Relaxed crystal structures

LaMnAl11 (C2/m), relaxed in r2SCAN:
{"group": "C2/m", "cell": {"a": 5.222, "b": 12.814, "c": 7.14, "beta": 110.58}, "sites": [["La", "2a", 0, 0, 0], ["Mn", "2d", 0, 0.5, 0.5], ["Al", "2c", 0, 0, 0.5], ["Al", "4e", 0.25, 0.25, 0], ["Al", "8j", 0.1091, 0.3897, 0.2311], ["Al", "8j", 0.1916, 0.1741, 0.361]]}

Mn2FeAl3 (P4/mmm), relaxed in r2SCAN:
{"group": "P4/mmm", "cell": {"a": 2.717, "c": 10.779}, "sites": [["Mn", "2g", 0, 0, 0.3319], ["Fe", "1a", 0, 0, 0], ["Al", "1d", 0.5, 0.5, 0.5], ["Al", "2h", 0.5, 0.5, 0.1657]]}

MnAl3 (P-3m1), relaxed in r2SCAN:
{"group": "P-3m1", "cell": {"a": 7.505, "c": 15.784}, "sites": [["Mn", "1a", 0, 0, 0], ["Mn", "6i", 0.1166, 0.8834, 0.1253], ["Mn", "6i", 0.117, 0.883, 0.6249], ["Al", "1b", 0, 0, 0.5], ["Al", "2c", 0, 0, 0.2503], ["Al", "6i", 0.4572, 0.5428, 0.1246], ["Al", "6i", 0.4574, 0.5426, 0.625], ["Al", "6i", 0.2012, 0.7988, 0.9692], ["Al", "6i", 0.2041, 0.7959, 0.281], ["Al", "6i", 0.2042, 0.7958, 0.4685], ["Al", "6i", 0.2043, 0.7957, 0.7817]]}
